Relaxed crystal structures

ZnGaSbTe (R3m), relaxed in r2SCAN+rVV10:
{"group": "R3m", "cell": {"a": 4.305, "c": 21.182}, "sites": [["Zn", "3a", 0, 0, 0], ["Ga", "3a", 0, 0, 0.4969], ["Sb", "3a", 0, 0, 0.1232], ["Te", "3a", 0, 0, 0.623]]}
